Relaxed structures from a DFT study of these cases:
- MoCl5 adsorbed on a full inhibitor layer of acetylacetone (enol) (bound by Hacac → C5H7O2* + ½ H2; 2.4 per nm²) on bare Pt(111)
- the reaction [C5H6O2]H* + MoCl5 → [C5H6O2]MoCl4* + HCl at a full inhibitor layer of acetylacetone (enol) (bound by Hacac → C5H7O2* + ½ H2; 2.4 per nm²) on bare Pt(111)
- the reaction MoCl5 → MoCl4* + Cl* at a full inhibitor layer of acetylacetone (enol) (bound by Hacac → C5H7O2* + ½ H2; 2.4 per nm²) on bare Pt(111)
- MoCl5 adsorbed on a full inhibitor layer of acetylacetone (enol) (bound by Hacac → C5H7O2* + ½ H2; 2.4 per nm²), less one molecule per cell, on bare Pt(111)
- the reaction MoCl5 → MoCl4* + Cl* at a full inhibitor layer of acetylacetone (enol) (bound by Hacac → C5H7O2* + ½ H2; 2.4 per nm²), less one molecule per cell, on bare Pt(111)

They can include metastable forms and reference structures, such as a clean host or a free molecule. Learned potentials proposed many of the starting structures, and made any amorphous part.

A slab (C20Cl5H28MoO8Pt100, net moment 1.9 μB), relaxed in r2SCAN+rVV10 with the first 50 atoms held:
162
Lattice="13.878 0 0 -6.939 12.0187 0 0 0 27.5" pbc="T T F"
Pt 0 1.602 6
Pt 2.776 1.602 6
Pt 5.551 1.602 6
Pt 8.327 1.602 6
Pt 11.102 1.602 6
Pt -1.388 4.006 6
Pt 1.388 4.006 6
Pt 4.163 4.006 6
Pt 6.939 4.006 6
Pt 9.715 4.006 6
Pt -2.776 6.41 6
Pt 0 6.41 6
Pt 2.776 6.41 6
Pt 5.551 6.41 6
Pt 8.327 6.41 6
Pt -4.163 8.814 6
Pt -1.388 8.814 6
Pt 1.388 8.814 6
Pt 4.163 8.814 6
Pt 6.939 8.814 6
Pt -5.551 11.217 6
Pt -2.776 11.217 6
Pt 0 11.217 6
Pt 2.776 11.217 6
Pt 5.551 11.217 6
Pt 1.388 0.801 8.266
Pt 4.163 0.801 8.266
Pt 6.939 0.801 8.266
Pt 9.715 0.801 8.266
Pt 12.49 0.801 8.266
Pt 0 3.205 8.266
Pt 2.776 3.205 8.266
Pt 5.551 3.205 8.266
Pt 8.327 3.205 8.266
Pt 11.102 3.205 8.266
Pt -1.388 5.609 8.266
Pt 1.388 5.609 8.266
Pt 4.163 5.609 8.266
Pt 6.939 5.609 8.266
Pt 9.715 5.609 8.266
Pt -2.776 8.012 8.266
Pt 0 8.012 8.266
Pt 2.776 8.012 8.266
Pt 5.551 8.012 8.266
Pt 8.327 8.012 8.266
Pt -4.163 10.416 8.266
Pt -1.388 10.416 8.266
Pt 1.388 10.416 8.266
Pt 4.163 10.416 8.266
Pt 6.939 10.416 8.266
Pt 2.754 0.019 10.543
Pt -1.379 2.426 10.538
Pt 1.389 2.398 10.528
Pt 4.143 2.377 10.512
Pt 6.938 2.426 10.533
Pt 9.728 2.394 10.488
Pt -0.013 4.793 10.527
Pt 2.773 4.81 10.479
Pt 5.572 4.8 10.539
Pt 8.317 4.788 10.529
Pt -4.146 7.193 10.498
Pt -1.392 7.186 10.503
Pt 1.403 7.233 10.515
Pt 4.192 7.193 10.519
Pt 6.939 7.208 10.511
Pt -5.542 9.646 10.521
Pt -2.762 9.611 10.464
Pt 0.046 9.605 10.538
Pt 2.782 9.593 10.537
Pt 5.556 9.622 10.51
Pt -1.356 12.009 10.493
Pt 1.383 12.01 10.52
Pt 4.199 12.014 10.497
Pt -2.76 4.805 10.56
Pt -6.927 12 10.605
Pt 4.143 3.99 12.729
Pt 0.044 6.426 12.735
Pt 8.348 6.423 12.733
Pt -4.153 8.808 12.741
Pt -1.378 8.781 12.704
Pt -2.752 11.203 12.694
Pt 2.824 11.228 12.733
Pt -0.031 1.617 12.786
Pt 5.543 1.587 12.753
Pt 8.348 1.578 12.765
Pt 11.094 1.588 12.788
Pt 1.372 4.036 12.767
Pt 9.695 3.986 12.755
Pt 2.778 6.391 12.775
Pt 4.199 8.806 12.777
Pt 6.974 8.804 12.756
Pt 2.757 1.644 12.926
Pt -2.782 6.43 12.897
Pt 5.526 6.403 12.873
Pt -0.029 11.201 12.87
Pt 5.586 11.199 12.892
Pt -1.413 3.99 12.988
Pt 6.931 3.962 12.955
Pt 1.457 8.804 12.991
Pt -5.467 11.213 13.003
C 5.365 6.246 14.944
C -0.374 10.899 14.921
C 2.456 1.873 14.996
C -2.808 6.493 14.996
H -1.17 10.168 15.036
H 1.405 2.104 15.12
C 6.685 4.087 15.103
C -1.738 4.202 15.117
H 4.465 5.664 15.135
C -5.034 11.41 15.11
H 7.949 1.461 15.221
H 5.743 3.555 15.227
H 11.135 3.797 15.232
C 6.572 5.529 15.249
H 0.368 8.333 15.247
C 1.243 8.98 15.18
C 0.924 10.395 15.235
C 2.826 0.529 15.3
C -1.681 5.648 15.272
H 10.124 6.029 15.255
H 3.116 2.627 15.416
H 5.341 7.245 15.369
H -2.698 7.512 15.361
H 7.545 8.975 15.354
Cl 5.427 10.776 15.409
H -6.058 11.64 15.418
H -0.592 11.862 15.367
H 12.329 1.515 15.523
H 2.187 6.432 15.57
O 1.799 11.293 15.598
O -0.574 6.199 15.686
O 7.597 6.2 15.677
C -4.544 10.125 15.668
O 4.013 0.332 15.796
C -0.699 3.452 15.847
C 7.829 3.464 15.797
H 0.071 5.398 15.875
H 8.319 5.487 15.888
O -3.332 9.964 15.924
H 2.633 10.873 15.904
H -2.846 11.317 15.9
C 2.325 8.506 16.039
C 7.756 2.03 16.142
O 0.38 3.999 16.149
O 8.834 4.134 16.1
C 8.374 9.077 16.054
H 8.886 8.132 16.196
C -1.024 2.079 16.296
C 2.378 7.076 16.434
H 6.757 1.755 16.487
O 3.129 9.328 16.548
H -0.142 1.542 16.641
H 8.519 1.758 16.868
H 3.331 6.845 16.904
H 7.936 9.381 17.013
H 12.157 2.153 17.139
H 1.581 6.901 17.166
Cl 5.702 7.946 17.698
Mo 4.678 10.049 17.782
Cl 10.461 0.088 17.873
Cl 6.516 11.009 18.734
Cl 3.528 9.348 19.644

A slab (C20Cl5H28MoO8Pt100, net moment 1.8 μB), relaxed in r2SCAN+rVV10 with the first 50 atoms held:
162
Lattice="13.878 0 0 -6.939 12.0187 0 0 0 27.5" pbc="T T F"
Pt 0 1.602 6
Pt 2.776 1.602 6
Pt 5.551 1.602 6
Pt 8.327 1.602 6
Pt 11.102 1.602 6
Pt -1.388 4.006 6
Pt 1.388 4.006 6
Pt 4.163 4.006 6
Pt 6.939 4.006 6
Pt 9.715 4.006 6
Pt -2.776 6.41 6
Pt 0 6.41 6
Pt 2.776 6.41 6
Pt 5.551 6.41 6
Pt 8.327 6.41 6
Pt -4.163 8.814 6
Pt -1.388 8.814 6
Pt 1.388 8.814 6
Pt 4.163 8.814 6
Pt 6.939 8.814 6
Pt -5.551 11.217 6
Pt -2.776 11.217 6
Pt 0 11.217 6
Pt 2.776 11.217 6
Pt 5.551 11.217 6
Pt 1.388 0.801 8.266
Pt 4.163 0.801 8.266
Pt 6.939 0.801 8.266
Pt 9.715 0.801 8.266
Pt 12.49 0.801 8.266
Pt 0 3.205 8.266
Pt 2.776 3.205 8.266
Pt 5.551 3.205 8.266
Pt 8.327 3.205 8.266
Pt 11.102 3.205 8.266
Pt -1.388 5.609 8.266
Pt 1.388 5.609 8.266
Pt 4.163 5.609 8.266
Pt 6.939 5.609 8.266
Pt 9.715 5.609 8.266
Pt -2.776 8.012 8.266
Pt 0 8.012 8.266
Pt 2.776 8.012 8.266
Pt 5.551 8.012 8.266
Pt 8.327 8.012 8.266
Pt -4.163 10.416 8.266
Pt -1.388 10.416 8.266
Pt 1.388 10.416 8.266
Pt 4.163 10.416 8.266
Pt 6.939 10.416 8.266
Pt 2.758 0.019 10.544
Pt -1.38 2.424 10.535
Pt 1.391 2.402 10.529
Pt 4.144 2.38 10.514
Pt 6.938 2.427 10.533
Pt 9.725 2.393 10.489
Pt -0.015 4.793 10.528
Pt 2.773 4.812 10.481
Pt 5.573 4.803 10.543
Pt 8.316 4.791 10.529
Pt -4.148 7.194 10.499
Pt -1.393 7.186 10.503
Pt 1.404 7.232 10.515
Pt 4.192 7.195 10.526
Pt 6.935 7.21 10.517
Pt -5.544 9.646 10.521
Pt -2.763 9.61 10.465
Pt 0.045 9.605 10.538
Pt 2.78 9.593 10.543
Pt 5.553 9.621 10.504
Pt -1.356 12.009 10.495
Pt 1.381 12.008 10.528
Pt 4.19 12.013 10.489
Pt -2.761 4.805 10.558
Pt -6.917 12.006 10.58
Pt 4.143 3.993 12.733
Pt 0.044 6.425 12.735
Pt 8.344 6.43 12.735
Pt -4.158 8.81 12.743
Pt -1.382 8.781 12.702
Pt -2.756 11.205 12.694
Pt 2.826 11.227 12.75
Pt -0.033 1.609 12.78
Pt 5.543 1.589 12.754
Pt 8.349 1.578 12.766
Pt 11.094 1.581 12.788
Pt 1.373 4.036 12.768
Pt 9.696 3.986 12.751
Pt 2.78 6.396 12.779
Pt 4.203 8.822 12.788
Pt 6.965 8.82 12.765
Pt 5.575 11.213 12.842
Pt 2.754 1.643 12.925
Pt -2.783 6.428 12.894
Pt 5.525 6.411 12.89
Pt -0.029 11.203 12.882
Pt -1.412 3.987 12.983
Pt 6.934 3.967 12.954
Pt 1.452 8.804 12.989
Pt -5.481 11.212 13.006
C -0.405 10.878 14.924
C 2.432 1.854 14.993
C 5.373 6.233 14.963
C -2.795 6.473 14.991
H -1.2 10.142 15.016
H 1.378 2.073 15.108
C 6.716 4.078 15.104
C -1.742 4.172 15.112
H 4.477 5.643 15.15
C -5.037 11.386 15.116
H 7.569 1.453 15.233
H 5.784 3.528 15.237
H 11.128 3.773 15.219
H 10.134 6.016 15.25
H 0.332 8.308 15.24
C 1.208 8.951 15.151
C 2.812 0.514 15.305
C 6.586 5.519 15.26
C -1.677 5.617 15.275
H 7.598 8.895 15.349
C 0.89 10.369 15.253
H 12.384 1.456 15.449
H 3.079 2.615 15.42
H 5.346 7.225 15.405
H -2.676 7.488 15.364
H -6.062 11.606 15.428
H -0.635 11.829 15.39
H 2.165 6.39 15.582
O -0.572 6.158 15.704
O 7.607 6.198 15.683
C -4.532 10.106 15.677
Cl 5.483 10.601 15.657
O 1.752 11.248 15.673
O 3.996 0.333 15.808
C -0.712 3.409 15.843
C 7.88 3.463 15.776
H 0.065 5.35 15.9
H 8.337 5.493 15.89
O -3.318 9.966 15.938
H -2.852 11.317 15.916
C 2.321 8.476 15.984
H 2.581 10.789 15.966
C 7.819 2.029 16.13
O 8.874 4.147 16.083
C 8.413 9.032 16.06
O 0.362 3.953 16.167
H 8.957 8.107 16.213
C -1.036 2.026 16.262
C 2.365 7.059 16.425
O 3.155 9.305 16.405
H 8.761 1.679 16.542
H -0.164 1.509 16.66
H 7.012 1.867 16.853
H 3.319 6.839 16.898
H 7.95 9.318 17.014
H 12.086 2.068 17.055
H 1.568 6.915 17.162
Cl 5.753 7.84 17.826
Mo 4.715 9.96 17.854
Cl 10.541 0.057 17.951
Cl 6.468 10.816 19.002
Cl 3.205 9.189 19.387

A slab (C20Cl5H28MoO8Pt100, net moment 1 μB), relaxed in r2SCAN+rVV10 with the first 50 atoms held:
162
Lattice="13.878 0 0 -6.939 12.0187 0 0 0 27.5" pbc="T T F"
Pt 0 1.602 6
Pt 2.776 1.602 6
Pt 5.551 1.602 6
Pt 8.327 1.602 6
Pt 11.102 1.602 6
Pt -1.388 4.006 6
Pt 1.388 4.006 6
Pt 4.163 4.006 6
Pt 6.939 4.006 6
Pt 9.715 4.006 6
Pt -2.776 6.41 6
Pt 0 6.41 6
Pt 2.776 6.41 6
Pt 5.551 6.41 6
Pt 8.327 6.41 6
Pt -4.163 8.814 6
Pt -1.388 8.814 6
Pt 1.388 8.814 6
Pt 4.163 8.814 6
Pt 6.939 8.814 6
Pt -5.551 11.217 6
Pt -2.776 11.217 6
Pt 0 11.217 6
Pt 2.776 11.217 6
Pt 5.551 11.217 6
Pt 1.388 0.801 8.266
Pt 4.163 0.801 8.266
Pt 6.939 0.801 8.266
Pt 9.715 0.801 8.266
Pt 12.49 0.801 8.266
Pt 0 3.205 8.266
Pt 2.776 3.205 8.266
Pt 5.551 3.205 8.266
Pt 8.327 3.205 8.266
Pt 11.102 3.205 8.266
Pt -1.388 5.609 8.266
Pt 1.388 5.609 8.266
Pt 4.163 5.609 8.266
Pt 6.939 5.609 8.266
Pt 9.715 5.609 8.266
Pt -2.776 8.012 8.266
Pt 0 8.012 8.266
Pt 2.776 8.012 8.266
Pt 5.551 8.012 8.266
Pt 8.327 8.012 8.266
Pt -4.163 10.416 8.266
Pt -1.388 10.416 8.266
Pt 1.388 10.416 8.266
Pt 4.163 10.416 8.266
Pt 6.939 10.416 8.266
Pt 8.295 0.025 10.503
Pt 12.492 2.348 10.505
Pt 1.387 2.371 10.524
Pt 4.143 2.371 10.512
Pt 9.722 2.373 10.524
Pt 0.005 4.808 10.508
Pt 2.78 4.818 10.467
Pt 5.558 4.822 10.545
Pt 8.297 4.781 10.529
Pt 11.087 4.787 10.513
Pt -4.148 7.188 10.486
Pt 4.176 7.233 10.543
Pt 6.928 7.218 10.491
Pt -5.534 9.635 10.507
Pt -2.739 9.589 10.472
Pt 0.032 9.604 10.549
Pt 2.765 9.588 10.482
Pt -4.179 12.013 10.548
Pt -1.358 12.005 10.502
Pt 6.926 2.434 10.55
Pt -1.381 7.153 10.564
Pt 1.339 7.214 10.62
Pt 5.542 9.671 10.572
Pt 4.203 12.008 10.578
Pt 6.933 11.956 10.585
Pt 2.7 11.194 12.638
Pt 0.147 1.572 12.71
Pt -1.382 3.932 12.696
Pt 1.403 4.005 12.735
Pt 4.114 3.99 12.733
Pt 8.334 6.399 12.733
Pt -4.139 8.773 12.744
Pt -1.389 8.752 12.749
Pt 4.168 8.83 12.739
Pt 7.003 8.788 12.697
Pt -2.705 11.159 12.717
Pt 5.54 1.567 12.784
Pt 10.954 1.578 12.844
Pt 9.646 4.039 12.769
Pt 2.746 6.349 12.796
Pt 2.853 1.577 12.935
Pt 8.24 1.599 12.861
Pt -2.804 6.391 12.879
Pt 5.532 6.442 12.882
Pt -5.438 11.131 12.923
Pt -0.045 11.178 12.931
Pt 6.837 3.975 12.985
Pt 1.43 8.777 12.96
Pt -0.015 6.349 13.07
Cl 12.534 0.297 13.997
Pt 9.834 2.52 14.939
O 4.135 9.114 14.857
C 2.731 1.572 15.029
H -0.735 4.741 14.992
C -2.913 6.35 14.955
C 5.479 6.522 14.982
C 1.734 9.202 14.991
H -0.867 9.86 15.045
C -0.243 10.753 14.986
H 5.248 3.897 15.133
C 6.299 4.177 15.143
C -0.449 5.787 15.144
C -5.357 11.345 15.084
H 1.764 2.021 15.247
H 1.794 4.274 15.191
H 10.71 5.307 15.153
H 4.481 6.156 15.222
C 2.756 0.159 15.293
C 6.521 5.592 15.282
H -3.647 7.054 15.343
H 5.67 7.529 15.324
C 1.134 10.513 15.28
H -6.284 11.887 15.263
C -1.585 6.648 15.429
H 6.49 9.596 15.422
H 3.57 2.107 15.468
H 1.088 8.454 15.457
H -0.669 11.605 15.496
H 5.904 1.589 15.596
C 3.114 9.037 15.55
O 7.67 6.052 15.716
C -5.314 10.026 15.735
O -3.087 11.642 15.745
C 7.179 3.27 15.816
H 8.264 5.26 15.873
H -3.305 10.631 15.872
O 1.756 11.487 15.891
C 0.712 5.927 16.03
O -4.23 9.486 16.018
O 8.372 3.643 16.073
C 1.712 4.832 16.129
H 2.728 11.39 16.088
O -1.425 7.715 16.156
C 7.277 9.416 16.157
C 6.655 1.972 16.292
H 7.456 1.255 16.444
H 2.682 5.231 16.429
H 7.415 8.357 16.358
H -0.479 7.635 16.543
Cl -0.469 2.254 16.591
O 0.829 6.923 16.773
Mo 11.092 2.156 16.853
H 1.361 4.146 16.907
C 3.261 8.754 17.003
Cl 4.494 11.783 16.961
H 6.965 9.925 17.077
H 2.889 7.739 17.177
H 6.165 2.15 17.258
H 4.299 8.848 17.312
Cl 11.242 4.359 17.605
H 2.624 9.407 17.602
Cl 9.546 1.795 18.518

A slab (C20Cl5H28MoO8Pt100, net moment 1.8 μB), relaxed in r2SCAN+rVV10 with the first 50 atoms held:
162
Lattice="13.878 0 0 -6.939 12.0187 0 0 0 27.5" pbc="T T F"
Pt 0 1.602 6
Pt 2.776 1.602 6
Pt 5.551 1.602 6
Pt 8.327 1.602 6
Pt 11.102 1.602 6
Pt -1.388 4.006 6
Pt 1.388 4.006 6
Pt 4.163 4.006 6
Pt 6.939 4.006 6
Pt 9.715 4.006 6
Pt -2.776 6.41 6
Pt 0 6.41 6
Pt 2.776 6.41 6
Pt 5.551 6.41 6
Pt 8.327 6.41 6
Pt -4.163 8.814 6
Pt -1.388 8.814 6
Pt 1.388 8.814 6
Pt 4.163 8.814 6
Pt 6.939 8.814 6
Pt -5.551 11.217 6
Pt -2.776 11.217 6
Pt 0 11.217 6
Pt 2.776 11.217 6
Pt 5.551 11.217 6
Pt 1.388 0.801 8.266
Pt 4.163 0.801 8.266
Pt 6.939 0.801 8.266
Pt 9.715 0.801 8.266
Pt 12.49 0.801 8.266
Pt 0 3.205 8.266
Pt 2.776 3.205 8.266
Pt 5.551 3.205 8.266
Pt 8.327 3.205 8.266
Pt 11.102 3.205 8.266
Pt -1.388 5.609 8.266
Pt 1.388 5.609 8.266
Pt 4.163 5.609 8.266
Pt 6.939 5.609 8.266
Pt 9.715 5.609 8.266
Pt -2.776 8.012 8.266
Pt 0 8.012 8.266
Pt 2.776 8.012 8.266
Pt 5.551 8.012 8.266
Pt 8.327 8.012 8.266
Pt -4.163 10.416 8.266
Pt -1.388 10.416 8.266
Pt 1.388 10.416 8.266
Pt 4.163 10.416 8.266
Pt 6.939 10.416 8.266
Pt 0.018 -0.001 10.533
Pt -1.378 2.425 10.528
Pt 1.409 2.393 10.533
Pt 4.161 2.376 10.517
Pt 6.94 2.428 10.535
Pt 9.72 2.399 10.489
Pt -0.006 4.789 10.528
Pt 2.782 4.802 10.482
Pt 8.317 4.792 10.534
Pt -1.4 7.186 10.513
Pt 1.401 7.225 10.51
Pt 4.201 7.19 10.528
Pt 6.94 7.2 10.527
Pt 9.721 7.183 10.515
Pt -5.542 9.638 10.522
Pt -2.764 9.603 10.475
Pt 0.039 9.606 10.549
Pt 2.781 9.587 10.537
Pt 5.559 9.614 10.494
Pt -1.347 12.003 10.511
Pt 1.383 12.006 10.529
Pt 4.175 12.016 10.474
Pt 2.774 0.007 10.552
Pt -2.757 4.804 10.554
Pt 5.576 4.803 10.551
Pt 4.168 3.989 12.742
Pt 9.701 3.984 12.75
Pt 0.038 6.403 12.735
Pt -1.383 8.775 12.729
Pt -2.734 11.178 12.719
Pt 2.832 11.221 12.747
Pt -0.015 1.603 12.764
Pt 5.573 1.583 12.768
Pt 8.35 1.577 12.77
Pt 11.1 1.574 12.777
Pt 1.394 4.013 12.773
Pt 2.794 6.38 12.763
Pt 8.329 6.417 12.782
Pt -4.156 8.799 12.753
Pt 4.21 8.816 12.78
Pt 6.957 8.805 12.763
Pt 5.56 11.214 12.783
Pt 2.799 1.623 12.924
Pt -2.791 6.413 12.915
Pt 5.548 6.408 12.928
Pt -5.534 11.21 12.928
Pt 0.003 11.195 12.923
Pt -1.4 3.975 12.964
Pt 6.951 3.987 12.975
Pt 1.438 8.775 12.95
C 2.714 1.704 15.026
C 5.391 6.2 14.981
C -2.87 6.393 15.018
C -0.148 10.904 15
C -1.742 4.115 15.084
C 6.815 4.106 15.085
H 4.517 5.55 15.096
C 1.274 8.825 15.103
C -5.415 11.478 15.061
H 5.889 3.541 15.238
H 11.143 3.681 15.174
H -0.999 10.241 15.15
H -6.353 12.003 15.229
C 2.71 0.29 15.266
H 12.471 1.384 15.348
H 1.787 2.22 15.261
C -1.733 5.559 15.292
H 10.054 5.927 15.256
H 0.355 8.261 15.253
C 1.11 10.26 15.267
H 8.283 1.389 15.362
H 3.594 2.203 15.427
H -2.774 7.403 15.41
C 6.581 5.517 15.502
H 2.108 6.153 15.473
H 5.235 7.167 15.455
H 6.392 9.824 15.453
H -0.272 11.866 15.48
C -5.358 10.124 15.637
C 7.981 3.439 15.714
O -0.649 6.12 15.75
O 2.111 10.988 15.679
O -3.13 11.747 15.678
C -0.69 3.357 15.789
O 9.052 4.038 15.842
C 2.455 8.242 15.778
H 2.895 10.342 15.807
H -3.367 10.732 15.783
H 0.014 5.346 15.916
H 7.351 8.366 15.895
O -4.258 9.593 15.88
O 3.461 8.932 15.998
C 7.253 9.445 16.008
O 0.376 3.906 16.119
C -0.979 1.95 16.182
C 7.861 2.019 16.157
H 6.827 1.727 16.331
O 7.303 6.084 16.347
C 2.357 6.843 16.288
H -0.083 1.476 16.576
H 3.284 6.551 16.772
H 12.144 1.987 16.976
H 1.539 6.797 17.013
H 8.463 1.857 17.052
H 7.086 9.64 17.075
H 9.93 3.777 17.164
Cl 9.39 7.167 18.151
Cl 10.642 3.7 18.293
Cl 5.549 7.565 18.372
Cl 6.821 4.042 18.504
Mo 7.372 6.246 18.541
Cl 7.487 6.361 20.81

A slab (C20Cl4H27MoO8Pt100, net moment 1.9 μB), relaxed in r2SCAN+rVV10 with the first 50 atoms held:
160
Lattice="13.878 0 0 -6.939 12.0187 0 0 0 27.5" pbc="T T F"
Pt 0 1.602 6
Pt 2.776 1.602 6
Pt 5.551 1.602 6
Pt 8.327 1.602 6
Pt 11.102 1.602 6
Pt -1.388 4.006 6
Pt 1.388 4.006 6
Pt 4.163 4.006 6
Pt 6.939 4.006 6
Pt 9.715 4.006 6
Pt -2.776 6.41 6
Pt 0 6.41 6
Pt 2.776 6.41 6
Pt 5.551 6.41 6
Pt 8.327 6.41 6
Pt -4.163 8.814 6
Pt -1.388 8.814 6
Pt 1.388 8.814 6
Pt 4.163 8.814 6
Pt 6.939 8.814 6
Pt -5.551 11.217 6
Pt -2.776 11.217 6
Pt 0 11.217 6
Pt 2.776 11.217 6
Pt 5.551 11.217 6
Pt 1.388 0.801 8.266
Pt 4.163 0.801 8.266
Pt 6.939 0.801 8.266
Pt 9.715 0.801 8.266
Pt 12.49 0.801 8.266
Pt 0 3.205 8.266
Pt 2.776 3.205 8.266
Pt 5.551 3.205 8.266
Pt 8.327 3.205 8.266
Pt 11.102 3.205 8.266
Pt -1.388 5.609 8.266
Pt 1.388 5.609 8.266
Pt 4.163 5.609 8.266
Pt 6.939 5.609 8.266
Pt 9.715 5.609 8.266
Pt -2.776 8.012 8.266
Pt 0 8.012 8.266
Pt 2.776 8.012 8.266
Pt 5.551 8.012 8.266
Pt 8.327 8.012 8.266
Pt -4.163 10.416 8.266
Pt -1.388 10.416 8.266
Pt 1.388 10.416 8.266
Pt 4.163 10.416 8.266
Pt 6.939 10.416 8.266
Pt 0.018 0 10.535
Pt -1.378 2.426 10.53
Pt 1.408 2.392 10.536
Pt 4.158 2.376 10.518
Pt 6.938 2.427 10.53
Pt 9.721 2.401 10.49
Pt -0.005 4.789 10.528
Pt 2.781 4.802 10.483
Pt 5.574 4.803 10.549
Pt 8.318 4.792 10.532
Pt -1.396 7.188 10.509
Pt 1.405 7.225 10.51
Pt 4.202 7.189 10.531
Pt 6.94 7.2 10.526
Pt 9.721 7.185 10.514
Pt -5.543 9.639 10.521
Pt -2.764 9.604 10.476
Pt 0.041 9.605 10.55
Pt 2.784 9.587 10.536
Pt 5.559 9.616 10.495
Pt -1.348 12 10.512
Pt 1.384 12.003 10.525
Pt 4.175 12.017 10.474
Pt 2.772 0.006 10.554
Pt -2.757 4.806 10.555
Pt 4.166 3.988 12.745
Pt 0.042 6.404 12.73
Pt -1.38 8.779 12.728
Pt -2.736 11.178 12.723
Pt 2.833 11.22 12.745
Pt -0.018 1.605 12.771
Pt 5.569 1.579 12.766
Pt 8.346 1.573 12.759
Pt 11.099 1.575 12.777
Pt 1.393 4.012 12.775
Pt 9.696 3.989 12.754
Pt 2.798 6.378 12.766
Pt 8.33 6.419 12.781
Pt -4.157 8.803 12.753
Pt 4.214 8.814 12.782
Pt 6.957 8.805 12.763
Pt 5.559 11.215 12.784
Pt 2.796 1.621 12.929
Pt -2.788 6.42 12.904
Pt 5.552 6.405 12.934
Pt -5.538 11.212 12.933
Pt 0.003 11.191 12.925
Pt -1.404 3.976 12.964
Pt 6.944 3.985 12.961
Pt 1.444 8.774 12.951
C 2.715 1.686 15.031
C 5.431 6.18 14.988
C -2.845 6.431 15.006
C -0.137 10.898 15.003
C -1.755 4.144 15.083
C 6.854 4.083 15.069
H 4.557 5.529 15.109
C 1.293 8.822 15.107
C -5.446 11.479 15.07
H 0.563 0.002 15.227
H 11.119 3.741 15.186
H -0.986 10.235 15.155
C 2.69 0.272 15.274
H 8.27 1.36 15.252
H 1.793 2.212 15.271
H 5.937 3.511 15.252
C -1.715 5.587 15.271
H 10.079 5.971 15.256
H 0.377 8.254 15.257
C 1.123 10.256 15.269
H 12.358 1.42 15.415
H 3.601 2.173 15.432
H -2.736 7.444 15.386
H 6.341 9.829 15.416
C 6.623 5.489 15.495
H 2.154 6.151 15.468
H 5.28 7.144 15.472
H -0.261 11.861 15.483
C 8.066 3.42 15.642
O 9.141 4 15.699
O -0.615 6.135 15.719
C -5.414 10.126 15.65
O 2.124 10.986 15.678
O -3.158 11.713 15.688
C -0.73 3.373 15.806
C 2.476 8.243 15.78
H 2.909 10.34 15.806
H -3.411 10.704 15.801
H 0.036 5.36 15.88
H 7.28 8.382 15.93
O -4.326 9.579 15.912
O 3.48 8.936 16.004
C 7.183 9.464 16.008
C 7.953 1.996 16.092
O 0.358 3.882 16.123
C -1.095 1.994 16.245
O 7.353 6.05 16.339
C 2.388 6.842 16.287
H 6.936 1.725 16.374
H -0.236 1.489 16.682
H 3.316 6.56 16.776
H 8.643 1.813 16.913
H 11.997 2.082 17.004
H 1.566 6.784 17.006
H 6.984 9.695 17.062
Cl 9.598 6.893 18.108
Cl 5.715 7.511 18.448
Cl 6.92 3.949 18.481
Mo 7.511 6.137 18.52
Cl 7.705 6.215 20.794
